Relaxed point defects in Lu2TiO5 (Cmcm)

Each is one defect in a periodic cell, named by the atoms that it adds and removes. Nearby atoms may have rearranged, and its site needn't be the most stable one. Unless it was free, the lattice is the bulk crystal's, which may come from another functional.

One interstitial Au atom (AuLu20O50Ti10, charge +3), loosely relaxed in r2SCAN:
81
Lattice="0 0 -10.3109 0 10.754 0 10.0013 5.377 0" pbc="T T T"
Lu 9.878 6.994 -9.709
Lu 4.101 12.371 -9.705
Lu 1.987 6.864 -9.604
Lu 5.968 6.917 -9.632
Lu 8.009 12.293 -9.63
O 7.935 7.662 -9.375
O 6.04 13.04 -9.372
O 3.979 7.662 -9.326
O 9.998 13.037 -9.323
O 1.989 1.677 -9.232
O 1.989 4.646 -9.173
O 5.944 4.859 -9.061
O 8.029 10.233 -9.063
O 3.984 10.299 -8.983
O 9.985 15.678 -8.982
Au 1.985 10.429 -8.698
O 0.015 2.963 -7.791
O 3.959 2.961 -7.788
O 1.98 8.572 -7.848
Ti 1.986 3.527 -7.694
Ti 5.863 3.556 -7.745
O 6.019 8.345 -7.715
Ti 8.108 8.931 -7.746
O 7.956 13.719 -7.714
Ti 4.231 8.801 -7.63
Ti 9.744 14.177 -7.63
O 1.986 4.857 -6.474
O 5.925 4.841 -6.423
O 4.116 10.183 -6.405
O 8.044 10.216 -6.422
O 9.863 15.56 -6.405
O 3.987 7.572 -6.161
O 9.987 12.948 -6.16
O 1.986 2.239 -6.117
O 8.01 7.62 -6.127
O 5.962 13 -6.126
Lu 9.982 6.892 -5.884
Lu 3.991 12.266 -5.881
Lu 1.986 6.904 -5.798
Lu 6.038 6.885 -5.842
Lu 7.935 12.263 -5.844
Lu 1.99 3.828 -4.464
Lu 5.983 3.848 -4.453
Lu 7.993 9.221 -4.456
Lu 4.001 9.229 -4.417
Lu 9.97 14.606 -4.418
O 1.984 8.514 -4.271
O 3.988 3.123 -4.235
O 5.991 8.494 -4.232
O 9.99 8.5 -4.235
O 7.981 13.872 -4.238
O 0.037 0.536 -3.913
O 1.993 5.912 -3.899
O 6.053 5.91 -3.889
O 3.964 11.29 -3.908
O 7.955 11.287 -3.888
Ti 0.027 1.847 -2.616
O 1.982 2.427 -2.618
Ti 6.091 7.246 -2.591
Ti 2.007 7.294 -2.594
O 7.994 7.813 -2.585
O 0.012 7.864 -2.582
O 3.935 7.865 -2.583
Ti 4.021 12.604 -2.615
Ti 7.958 12.624 -2.592
O 5.983 13.19 -2.586
O 6.001 5.941 -1.271
O 9.948 5.906 -1.284
O 1.99 5.966 -1.277
O 4.054 11.284 -1.284
O 7.999 11.317 -1.273
O 5.988 8.53 -0.957
O 7.985 13.905 -0.95
O 0.004 3.159 -0.949
O 3.976 3.156 -0.95
Lu 1.991 3.927 -0.904
O 1.983 8.498 -0.888
Lu 3.997 9.209 -0.761
Lu 9.972 14.584 -0.754
Lu 6.001 3.884 -0.74
Lu 7.978 9.258 -0.743

One interstitial Au atom (AuLu20O50Ti10, charge +1), loosely relaxed in r2SCAN:
81
Lattice="0 0 -10.3109 0 10.754 0 10.0013 5.377 0" pbc="T T T"
Lu 1.977 6.904 -9.556
Lu 9.984 6.892 -9.569
Lu 7.998 12.266 -9.571
Lu 6.002 6.897 -9.548
Lu 3.988 12.24 -9.545
O 7.996 7.608 -9.366
O 1.989 2.213 -9.32
O 3.997 7.61 -9.308
O 5.995 12.958 -9.321
O 9.989 12.983 -9.339
O 3.933 10.181 -9.059
O 1.926 4.83 -9.026
O 5.999 4.827 -9.025
O 7.969 10.201 -9.041
O 9.928 15.584 -9.04
O 0.006 2.944 -7.709
O 4.011 2.953 -7.715
Ti 1.887 3.523 -7.696
Ti 5.889 3.52 -7.696
O 1.999 8.324 -7.719
O 6.042 8.308 -7.721
Ti 3.866 8.902 -7.721
Ti 7.913 8.891 -7.714
O 7.997 13.699 -7.715
Ti 9.859 14.278 -7.714
O 1.953 4.859 -6.388
O 5.928 4.862 -6.393
O 7.964 10.238 -6.417
O 3.948 10.268 -6.444
O 9.911 15.624 -6.419
O 1.997 2.283 -6.052
O 3.994 7.648 -6.075
O 8.006 7.637 -6.057
O 5.986 13.03 -6.056
O 9.976 13.014 -6.083
Lu 1.979 6.934 -5.875
Lu 5.993 6.93 -5.877
Lu 7.977 12.307 -5.854
Lu 0.004 1.553 -5.843
Lu 3.987 12.323 -5.842
Lu 3.989 9.267 -4.476
Lu 8.056 9.259 -4.463
Lu 9.936 14.636 -4.459
Lu 2.016 3.899 -4.408
Lu 5.986 3.885 -4.416
O 1.947 8.583 -4.265
O 0.029 3.162 -4.17
O 4.002 3.167 -4.153
O 6.025 8.57 -4.191
O 7.965 13.903 -4.189
O 0.046 0.555 -3.882
O 2.02 5.992 -3.878
O 6.061 5.975 -3.884
O 4.032 11.312 -3.889
O 8.04 11.311 -3.882
Ti 1.948 7.406 -2.671
Ti 6.203 7.362 -2.658
O 3.883 8.022 -2.654
Ti 0.162 1.85 -2.556
O 8.002 7.824 -2.587
O 0.002 7.872 -2.588
Ti 7.997 12.615 -2.561
O 2.011 2.405 -2.546
Ti 4.081 12.58 -2.54
O 6.008 13.162 -2.547
Au 4.019 5.798 -1.393
O 1.968 5.865 -1.292
O 6.066 5.856 -1.284
O 8.01 11.285 -1.253
O 0.074 0.53 -1.243
O 4.049 11.246 -1.249
O 6.002 8.453 -0.956
O 4.002 3.013 -0.878
O 1.984 8.458 -0.902
O 9.997 8.497 -0.929
O 8.007 13.869 -0.914
Lu 3.994 9.191 -0.713
Lu 8.007 9.215 -0.679
Lu 9.997 14.591 -0.682
Lu 1.999 3.771 -0.639
Lu 6.009 3.76 -0.636

One interstitial Au atom (AuLu20O50Ti10, charge -1), loosely relaxed in r2SCAN:
81
Lattice="0 0 -10.3109 0 10.754 0 10.0013 5.377 0" pbc="T T T"
Lu 0.024 1.491 -9.558
Lu 6.077 6.828 -9.633
Lu 2 6.991 -9.573
Lu 3.952 12.22 -9.612
Lu 7.998 12.283 -9.61
O 4.103 7.541 -9.526
O 2.004 2.355 -9.416
O 8.048 7.661 -9.387
O 5.953 12.926 -9.436
O 9.976 13.15 -9.268
O 9.093 4.908 -9.185
O 5.857 4.778 -9.051
O 4.186 10.14 -9.064
O 1.962 4.904 -9.043
O 7.993 10.224 -9.046
O 3.971 2.875 -7.736
O 0.004 3.019 -7.737
Ti 5.812 3.468 -7.736
Ti 1.926 3.572 -7.735
O 2.409 8.11 -7.739
O 6.076 8.173 -7.738
Ti 4.169 8.783 -7.739
Ti 8.027 8.885 -7.737
Au 1.699 10.635 -7.727
O 7.769 13.59 -7.735
Ti 9.398 14.579 -7.734
O 5.854 4.777 -6.42
O 1.96 4.906 -6.431
O 4.189 10.142 -6.414
O 7.991 10.224 -6.427
O 9.086 4.91 -6.285
O 9.974 13.153 -6.205
O 2.004 2.36 -6.055
O 8.048 7.662 -6.087
O 4.102 7.542 -5.95
O 5.951 12.926 -6.035
Lu 0.023 1.493 -5.913
Lu 2 6.991 -5.906
Lu 3.95 12.22 -5.859
Lu 7.996 12.282 -5.861
Lu 6.077 6.828 -5.844
Lu 2.007 3.899 -4.455
Lu 8.05 9.216 -4.458
Lu 9.95 14.607 -4.475
Lu 5.981 3.794 -4.446
Lu 4.048 9.163 -4.425
O 1.98 8.573 -4.267
O 0.03 3.132 -4.216
O 3.983 3.127 -4.201
O 7.972 13.84 -4.191
O 6.071 8.473 -4.146
O 0.2 0.532 -3.924
O 6.157 5.856 -3.889
O 1.983 5.97 -3.904
O 3.996 11.262 -3.892
O 8.094 11.271 -3.897
Ti 0.194 1.836 -2.58
O 2.012 2.464 -2.58
Ti 6.262 7.193 -2.581
Ti 2.072 7.274 -2.581
O 8.086 7.732 -2.58
O 3.924 7.809 -2.582
Ti 4.07 12.59 -2.58
Ti 8.098 12.606 -2.581
O 5.966 13.135 -2.58
O 9.968 13.263 -2.581
O 6.154 5.854 -1.274
O 1.985 5.966 -1.263
O 3.995 11.261 -1.269
O 8.091 11.272 -1.264
O 0.198 0.532 -1.237
O 3.983 3.127 -0.959
O 6.072 8.474 -1.017
O 7.971 13.84 -0.971
O 0.03 3.13 -0.944
O 1.98 8.574 -0.898
Lu 5.978 3.795 -0.712
Lu 2.008 3.897 -0.704
Lu 4.048 9.161 -0.742
Lu 8.05 9.216 -0.703
Lu 9.949 14.606 -0.685

One interstitial Au atom (AuLu20O50Ti10, atomic moments summing to 0.7 μB), loosely relaxed in r2SCAN:
81
Lattice="0 0 -10.3109 0 10.754 0 10.0013 5.377 0" pbc="T T T"
Lu 0.016 1.525 -9.598
Lu 6.034 6.86 -9.622
Lu 1.992 6.959 -9.577
Lu 7.945 12.246 -9.627
Lu 3.958 12.25 -9.603
O 1.991 2.355 -9.446
O 4.046 7.569 -9.435
O 8.026 7.611 -9.391
O 5.95 12.956 -9.384
O 9.951 12.996 -9.307
O 5.922 4.804 -9.054
O 4.154 10.155 -9.057
O 9.671 15.576 -9.069
O 1.954 4.89 -9.048
O 7.955 10.194 -9.049
O 3.959 2.969 -7.736
Ti 5.812 3.501 -7.736
Ti 1.914 3.582 -7.736
O 6.044 8.212 -7.737
O 2.182 8.264 -7.738
O 9.995 8.374 -7.737
Ti 4.09 8.795 -7.737
Ti 7.988 8.87 -7.736
Au 1.94 10.907 -7.734
O 7.873 13.644 -7.737
Ti 9.627 14.249 -7.736
O 5.919 4.804 -6.419
O 1.953 4.89 -6.425
O 4.154 10.156 -6.418
O 7.955 10.193 -6.422
O 9.667 15.577 -6.404
O 9.95 12.998 -6.166
O 8.025 7.611 -6.082
O 5.95 12.957 -6.088
O 1.991 2.357 -6.026
O 4.044 7.569 -6.04
Lu 0.015 1.526 -5.874
Lu 6.033 6.861 -5.852
Lu 1.99 6.959 -5.898
Lu 3.958 12.251 -5.867
Lu 7.946 12.246 -5.847
Lu 9.967 14.596 -4.455
Lu 5.977 3.808 -4.448
Lu 2 3.893 -4.434
Lu 4.028 9.191 -4.434
Lu 8.017 9.206 -4.449
O 1.979 8.556 -4.273
O 0.009 3.142 -4.198
O 3.98 3.133 -4.201
O 6.028 8.475 -4.178
O 7.976 13.854 -4.221
O 0.098 0.528 -3.905
O 6.092 5.871 -3.892
O 2.007 5.964 -3.902
O 3.993 11.275 -3.899
O 8.042 11.27 -3.889
Ti 0.142 1.849 -2.581
O 1.99 2.446 -2.58
Ti 6.186 7.2 -2.58
Ti 2.072 7.263 -2.581
O 3.924 7.827 -2.581
O 8.02 7.762 -2.58
Ti 4.072 12.599 -2.58
Ti 8.08 12.608 -2.581
O 5.972 13.154 -2.58
O 9.965 13.219 -2.581
O 0.096 0.528 -1.257
O 6.09 5.87 -1.27
O 2.007 5.963 -1.262
O 3.991 11.275 -1.262
O 8.042 11.269 -1.273
O 0.009 3.142 -0.963
O 3.981 3.133 -0.961
O 6.028 8.476 -0.984
O 1.979 8.556 -0.89
O 7.977 13.854 -0.941
Lu 5.977 3.808 -0.712
Lu 2.001 3.892 -0.726
Lu 4.028 9.191 -0.73
Lu 8.018 9.207 -0.71
Lu 9.968 14.595 -0.707

One interstitial Au atom (AuLu20O50Ti10, charge +2, atomic moments summing to 0.9 μB), loosely relaxed in r2SCAN:
81
Lattice="0 0 -10.3109 0 10.754 0 10.0013 5.377 0" pbc="T T T"
Lu 9.919 6.995 -9.681
Lu 4.047 12.373 -9.681
Lu 1.983 6.905 -9.613
Lu 5.971 6.922 -9.625
Lu 7.993 12.297 -9.622
O 1.983 2.166 -9.397
O 3.979 7.676 -9.354
O 7.95 7.656 -9.379
O 6.016 13.034 -9.377
O 9.987 13.052 -9.348
O 1.981 4.803 -9.091
O 5.932 4.859 -9.057
O 8.027 10.233 -9.058
O 4.017 10.284 -9.012
O 9.947 15.662 -9.01
Au 1.982 10.367 -8.812
O 3.971 2.969 -7.764
O 9.995 8.348 -7.766
Ti 1.98 3.54 -7.731
Ti 5.864 3.547 -7.743
O 1.985 8.344 -7.717
O 5.995 8.318 -7.717
Ti 8.094 8.922 -7.744
O 7.97 13.696 -7.715
Ti 4.18 8.781 -7.634
Ti 9.779 14.159 -7.632
O 1.98 4.842 -6.442
O 5.952 4.833 -6.42
O 4.051 10.173 -6.421
O 8.001 10.208 -6.421
O 9.907 15.552 -6.419
O 1.985 2.229 -6.136
O 4.01 7.568 -6.117
O 8.01 7.613 -6.123
O 9.957 12.944 -6.12
O 5.956 12.991 -6.123
Lu 1.982 6.904 -5.854
Lu 9.989 6.886 -5.877
Lu 3.98 12.257 -5.873
Lu 6.039 6.879 -5.845
Lu 7.926 12.255 -5.844
Lu 1.987 3.836 -4.457
Lu 5.976 3.84 -4.45
Lu 7.998 9.214 -4.452
Lu 3.995 9.215 -4.425
Lu 9.975 14.591 -4.425
O 1.981 8.501 -4.262
O 3.979 3.117 -4.238
O 5.994 8.496 -4.233
O 9.993 8.494 -4.24
O 7.974 13.873 -4.239
O 0.038 0.526 -3.907
O 2.005 5.91 -3.913
O 6.049 5.904 -3.887
O 3.995 11.28 -3.903
O 7.988 11.279 -3.885
Ti 0.059 1.859 -2.608
O 1.972 2.436 -2.594
Ti 2.043 7.245 -2.594
Ti 6.096 7.243 -2.59
O 3.951 7.835 -2.588
O 7.981 7.816 -2.591
Ti 4.06 12.614 -2.606
Ti 8.02 12.62 -2.591
O 5.978 13.192 -2.591
O 9.976 13.211 -2.587
O 2.003 5.927 -1.278
O 6.027 5.941 -1.265
O 9.98 5.92 -1.278
O 4.035 11.296 -1.277
O 7.994 11.317 -1.266
O 3.995 3.165 -0.972
O 5.984 8.53 -0.958
O 9.981 8.544 -0.97
O 1.98 8.505 -0.941
O 7.985 13.905 -0.949
Lu 1.989 3.865 -0.774
Lu 3.994 9.219 -0.763
Lu 9.973 14.597 -0.759
Lu 6.001 3.882 -0.739
Lu 7.975 9.256 -0.74

One interstitial Cu atom (CuLu20O50Ti10, charge +3), loosely relaxed in r2SCAN:
81
Lattice="0 0 -10.3109 0 10.754 0 10.0013 5.377 0" pbc="T T T"
Lu 9.92 6.965 -9.677
Lu 4.055 12.337 -9.677
Lu 1.984 6.868 -9.594
Lu 5.975 6.908 -9.636
Lu 7.991 12.286 -9.634
O 7.957 7.633 -9.36
O 6.012 13.008 -9.36
O 3.978 7.636 -9.338
O 9.99 13.01 -9.333
O 1.989 4.619 -9.182
O 1.988 1.482 -9.052
O 5.958 4.848 -9.069
O 8.006 10.223 -9.071
O 0.176 10.257 -9.026
O 3.792 10.252 -9.029
Cu 1.984 10.377 -8.681
O 1.983 8.674 -7.885
O 0.02 2.968 -7.782
O 3.948 2.968 -7.786
Ti 1.988 3.528 -7.677
Ti 5.873 3.551 -7.75
O 5.999 8.36 -7.74
Ti 4.193 8.828 -7.661
Ti 8.1 8.929 -7.748
O 7.968 13.736 -7.741
Ti 9.771 14.206 -7.664
O 1.989 4.868 -6.472
O 5.905 4.85 -6.434
O 4.126 10.215 -6.437
O 8.055 10.228 -6.431
O 9.836 15.594 -6.442
O 0.008 7.599 -6.187
O 3.964 7.599 -6.181
O 1.985 2.258 -6.086
O 7.998 7.63 -6.131
O 5.969 13.007 -6.131
Lu 6.021 6.901 -5.865
Lu 9.98 6.907 -5.877
Lu 3.992 12.29 -5.877
Lu 7.95 12.284 -5.866
Lu 1.984 6.907 -5.792
Lu 1.985 3.831 -4.454
Lu 5.987 3.859 -4.463
Lu 7.993 9.232 -4.462
Lu 4.001 9.238 -4.441
Lu 9.967 14.623 -4.448
O 1.98 8.527 -4.276
O 3.99 3.137 -4.221
O 5.987 8.501 -4.236
O 9.985 8.512 -4.225
O 7.983 13.883 -4.248
O 0.058 0.54 -3.914
O 1.995 5.923 -3.891
O 6.062 5.923 -3.908
O 3.965 11.294 -3.913
O 7.961 11.304 -3.904
Ti 0.043 1.845 -2.612
O 1.977 2.428 -2.616
Ti 6.114 7.239 -2.595
Ti 2.016 7.321 -2.594
O 7.996 7.811 -2.585
O 0.003 7.881 -2.596
O 3.921 7.879 -2.597
Ti 4.044 12.597 -2.608
Ti 7.979 12.626 -2.596
O 5.977 13.19 -2.587
O 5.99 5.925 -1.285
O 9.93 5.903 -1.281
O 1.99 5.995 -1.271
O 4.082 11.275 -1.281
O 8.026 11.305 -1.288
O 5.998 8.517 -0.955
O 0.027 3.138 -0.917
O 3.951 3.131 -0.925
Lu 1.989 3.955 -0.924
O 1.979 8.515 -0.879
O 7.972 13.898 -0.943
Lu 4.002 9.195 -0.768
Lu 9.966 14.578 -0.759
Lu 5.982 3.866 -0.732
Lu 7.995 9.241 -0.735

One interstitial Cu atom (CuLu20O50Ti10, charge -1), loosely relaxed in r2SCAN:
81
Lattice="0 0 -10.3109 0 10.754 0 10.0013 5.377 0" pbc="T T T"
Lu 0.055 1.535 -9.598
Lu 1.995 6.868 -9.603
Lu 6.043 6.93 -9.573
Lu 4.005 12.237 -9.6
Lu 8 12.306 -9.587
O 2.042 2.252 -9.378
O 8.06 7.62 -9.354
O 0.002 7.638 -9.313
O 4.023 7.603 -9.314
O 5.994 12.98 -9.331
O 2.057 4.825 -9.031
O 6.008 4.846 -9.028
O 0.002 10.225 -9.013
O 3.892 10.177 -9.042
O 8.052 10.234 -9.035
O 0.073 2.938 -7.725
O 4.03 2.923 -7.719
Ti 1.962 3.504 -7.728
Ti 5.9 3.516 -7.716
O 2.022 8.266 -7.708
O 6.078 8.321 -7.727
Ti 3.869 8.864 -7.717
Ti 7.961 8.895 -7.729
O 8.022 13.711 -7.709
Ti 9.907 14.259 -7.709
O 2.034 4.818 -6.397
O 5.935 4.856 -6.411
O 3.981 10.186 -6.402
O 8.021 10.237 -6.421
O 9.989 15.575 -6.387
O 2.041 2.195 -6.091
O 0.012 7.601 -6.08
O 4.012 7.581 -6.07
O 8.058 7.622 -6.108
O 6.008 13 -6.089
Lu 0.035 1.509 -5.86
Lu 6.041 6.938 -5.876
Lu 8.005 12.304 -5.852
Lu 2.001 6.888 -5.783
Lu 4.031 12.246 -5.848
Lu 8.08 9.26 -4.458
Lu 2.041 3.788 -4.45
Lu 6.008 3.894 -4.441
Lu 0.033 9.208 -4.404
Lu 3.989 9.173 -4.408
O 6.083 8.566 -4.308
O 7.985 13.922 -4.252
O 0.049 3.102 -4.227
O 4.036 3.103 -4.202
O 2.001 8.426 -4.154
O 0.056 0.53 -3.875
O 6.132 5.967 -3.896
O 4.021 11.259 -3.88
O 8.034 11.323 -3.874
O 1.798 5.8 -3.843
Ti 0.117 1.862 -2.555
O 2.025 2.407 -2.572
Ti 6.16 7.357 -2.617
O 4.318 7.915 -2.586
O 8.064 7.922 -2.575
Ti 4.055 12.579 -2.553
Ti 7.943 12.653 -2.555
O 5.997 13.224 -2.569
O 9.836 13.281 -2.541
Ti 1.62 6.893 -2.362
Cu 3.936 6.1 -1.612
O 0.059 0.512 -1.256
O 5.983 5.933 -1.283
O 4.06 11.217 -1.266
O 7.849 11.337 -1.25
O 0.898 5.814 -1.111
O 1.995 8.394 -0.957
O 4.007 3.011 -0.918
O 0.064 3.083 -0.923
O 7.966 13.944 -0.862
O 6.092 8.535 -0.836
Lu 2.049 3.939 -0.729
Lu 5.952 3.86 -0.673
Lu 4.023 9.148 -0.711
Lu 0.002 9.212 -0.672
Lu 8.089 9.271 -0.699

One interstitial Cu atom (CuLu20O50Ti10, atomic moments summing to 0.9 μB), relaxed in r2SCAN:
81
Lattice="0 0 -10.3109 0 10.754 0 10.0013 5.377 0" pbc="T T T"
Lu 2.005 6.896 -9.609
Lu 5.981 6.896 -9.608
Lu 9.956 6.899 -9.636
Lu 3.99 12.295 -9.631
Lu 8.03 12.277 -9.632
O 1.961 2.214 -9.432
O 0.02 7.622 -9.398
O 3.994 7.621 -9.367
O 7.968 7.623 -9.395
O 6.022 12.96 -9.444
O 1.94 4.825 -9.08
O 6.019 4.826 -9.082
O 3.98 10.226 -9.067
O 7.974 10.217 -9.061
O 9.974 15.593 -9.067
O 3.992 2.862 -7.797
Ti 1.882 3.433 -7.815
Ti 6.07 3.432 -7.816
O 9.954 8.276 -7.757
O 8.042 13.655 -7.755
O 2.001 8.335 -7.741
O 5.992 8.336 -7.74
Ti 3.96 8.921 -7.741
Ti 7.932 8.895 -7.746
Ti 9.998 14.273 -7.747
Cu 3.984 4.821 -6.657
O 2.115 4.899 -6.439
O 5.848 4.9 -6.429
O 7.977 10.224 -6.432
O 3.969 10.256 -6.441
O 9.987 15.602 -6.433
O 1.972 2.285 -6.096
O 0.003 7.629 -6.085
O 7.979 7.632 -6.089
O 3.993 7.703 -6.081
O 6.009 13.033 -6.095
Lu 9.977 6.921 -5.876
Lu 3.989 12.323 -5.901
Lu 8.006 12.295 -5.873
Lu 2.001 6.97 -5.846
Lu 5.981 6.965 -5.846
Lu 1.986 3.869 -4.435
Lu 6 3.866 -4.436
Lu 7.993 9.246 -4.447
Lu 3.993 9.272 -4.442
Lu 9.996 14.623 -4.449
O 3.989 3.168 -4.222
O 9.987 8.539 -4.233
O 1.996 8.557 -4.206
O 5.988 8.553 -4.205
O 7.997 13.913 -4.227
O 0.015 0.56 -3.909
O 1.986 5.943 -3.898
O 6.066 5.939 -3.898
O 4.032 11.336 -3.924
O 8.033 11.312 -3.907
Ti 0.065 1.879 -2.594
O 1.969 2.453 -2.599
Ti 2.092 7.257 -2.58
Ti 6.082 7.255 -2.58
O 3.981 7.827 -2.594
O 7.979 7.828 -2.589
Ti 4.086 12.634 -2.593
Ti 8.108 12.631 -2.591
O 5.975 13.206 -2.598
O 9.986 13.202 -2.591
O 0.013 0.541 -1.296
O 2.057 5.925 -1.278
O 6.011 5.926 -1.278
O 4.026 11.29 -1.302
O 8.059 11.295 -1.29
O 3.99 3.146 -0.952
O 9.981 8.521 -0.96
O 8.006 13.899 -0.965
O 2 8.519 -0.949
O 5.989 8.52 -0.949
Lu 6.003 3.85 -0.741
Lu 1.986 3.852 -0.743
Lu 0.007 9.227 -0.725
Lu 3.997 9.227 -0.717
Lu 7.986 9.23 -0.722

One interstitial P atom (Lu20O50PTi10, charge -3), loosely relaxed in r2SCAN:
81
Lattice="0 0 -10.3109 0 10.754 0 10.0013 5.377 0" pbc="T T T"
Lu 0.028 1.431 -9.585
Lu 1.98 6.935 -9.604
Lu 6.018 6.897 -9.587
Lu 3.935 12.187 -9.572
Lu 7.95 12.274 -9.59
O 8.042 7.604 -9.463
O 5.927 12.976 -9.452
O 1.983 2.407 -9.422
O 4 7.628 -9.385
O 9.963 13 -9.408
O 4.749 10.183 -9.091
O 9.198 15.566 -9.108
O 5.881 4.82 -9.045
O 1.914 4.89 -9.025
P 1.978 10.246 -8.991
O 8.056 10.193 -9.047
Ti 0.144 9.07 -7.9
Ti 3.781 9.072 -7.891
Ti 1.958 3.492 -7.764
O 0.005 2.861 -7.731
O 3.958 2.862 -7.732
Ti 5.976 3.453 -7.748
O 1.97 8.02 -7.653
O 6.212 8.147 -7.731
Ti 7.984 8.827 -7.749
O 7.773 13.538 -7.734
O 1.993 4.801 -6.412
O 5.973 4.805 -6.423
O 3.966 10.226 -6.418
O 7.984 10.181 -6.424
O 9.965 15.575 -6.41
O 1.976 2.236 -6.073
O 4.004 7.612 -6.078
O 9.968 12.967 -6.053
O 8.028 7.579 -6.014
O 5.941 12.963 -6.021
Lu 0.002 1.491 -5.862
Lu 1.985 6.859 -5.853
Lu 5.988 6.887 -5.9
Lu 3.959 12.269 -5.864
Lu 7.979 12.266 -5.894
Lu 1.984 3.826 -4.451
Lu 5.977 3.828 -4.454
Lu 4.012 9.199 -4.501
Lu 7.999 9.211 -4.456
Lu 9.987 14.538 -4.467
O 3.972 3.138 -4.205
O 2.01 8.489 -4.195
O 6.005 8.512 -4.225
O 9.992 8.503 -4.2
O 7.967 13.891 -4.223
O 0.054 0.502 -3.892
O 1.99 5.858 -3.868
O 6.027 5.899 -3.899
O 4.006 11.273 -3.892
O 7.996 11.277 -3.899
Ti 0.092 1.844 -2.581
O 1.968 2.413 -2.581
Ti 2.202 7.218 -2.586
Ti 6.109 7.219 -2.58
O 4.036 7.77 -2.606
O 7.981 7.791 -2.588
Ti 4.076 12.606 -2.574
Ti 8.094 12.61 -2.578
O 5.939 13.182 -2.585
O 9.909 13.174 -2.591
O 0.008 0.526 -1.283
O 2.155 5.904 -1.252
O 6.053 5.895 -1.269
O 4.016 11.277 -1.279
O 8.02 11.271 -1.266
O 1.978 8.449 -1.113
O 3.968 3.123 -0.957
O 5.987 8.494 -0.973
O 9.995 8.514 -0.978
O 7.961 13.869 -0.969
Lu 5.97 3.822 -0.698
Lu 1.988 3.86 -0.715
Lu 3.982 9.231 -0.667
Lu 7.994 9.204 -0.705
Lu 9.979 14.593 -0.69

One interstitial P atom (Lu20O50PTi10, charge -1), loosely relaxed in r2SCAN:
81
Lattice="0 0 -10.3109 0 10.754 0 10.0013 5.377 0" pbc="T T T"
Lu 3.981 12.424 -9.669
Lu 0.043 1.517 -9.608
Lu 5.995 6.936 -9.607
Lu 1.981 6.952 -9.596
Lu 7.975 12.273 -9.61
O 1.978 2.454 -9.459
O 8.03 7.588 -9.414
O 3.993 7.661 -9.358
O 9.971 12.999 -9.439
O 6.002 13.053 -9.402
O 5.925 4.865 -9.064
O 7.966 10.197 -9.05
O 4.387 10.324 -9.05
O 1.844 4.92 -9.039
O 9.882 15.565 -8.999
P 2.554 10.357 -8.916
O 4.004 2.985 -7.766
Ti 1.854 3.547 -7.777
Ti 5.874 3.526 -7.757
O 0.001 2.903 -7.74
O 6.078 8.247 -7.736
Ti 3.858 8.85 -7.696
Ti 7.916 8.856 -7.745
O 8.018 13.61 -7.725
Ti 9.9 14.174 -7.692
O 1.849 8.051 -7.633
O 1.943 4.81 -6.412
O 5.982 4.844 -6.439
O 4.153 10.157 -6.371
O 7.966 10.18 -6.425
O 9.964 15.519 -6.394
O 1.981 2.212 -6.13
O 3.962 7.575 -6.086
O 8.012 7.575 -6.082
O 5.958 12.997 -6.128
O 9.932 12.932 -5.999
Lu 9.998 6.847 -5.875
Lu 5.988 6.909 -5.878
Lu 3.971 12.24 -5.935
Lu 7.937 12.246 -5.859
Lu 1.95 6.848 -5.818
Lu 1.988 3.794 -4.473
Lu 5.975 3.847 -4.475
Lu 8.005 9.201 -4.456
Lu 4.007 9.213 -4.445
Lu 9.978 14.548 -4.415
O 3.987 3.119 -4.272
O 2 8.481 -4.199
O 6.002 8.509 -4.234
O 9.992 8.472 -4.232
O 7.955 13.882 -4.225
O 0.036 0.505 -3.886
O 6.01 5.909 -3.897
O 3.976 11.294 -3.924
O 7.984 11.264 -3.888
O 2.002 5.835 -3.847
Ti 0.087 1.853 -2.585
O 1.973 2.427 -2.587
Ti 2.176 7.222 -2.584
Ti 6.092 7.244 -2.585
O 4.029 7.796 -2.592
O 7.972 7.813 -2.589
Ti 4.091 12.627 -2.618
Ti 8.081 12.611 -2.583
O 5.958 13.217 -2.598
O 9.914 13.16 -2.587
O 0.013 0.539 -1.259
O 6.073 5.936 -1.267
O 4.094 11.331 -1.3
O 8.003 11.285 -1.261
O 2.167 5.949 -1.233
O 1.971 8.485 -1.105
O 3.987 3.208 -0.997
O 9.985 8.53 -0.987
O 7.99 13.905 -0.953
O 5.973 8.529 -0.948
Lu 1.971 3.905 -0.763
Lu 6.009 3.878 -0.742
Lu 0.001 9.22 -0.704
Lu 7.987 9.215 -0.716
Lu 3.953 9.267 -0.711
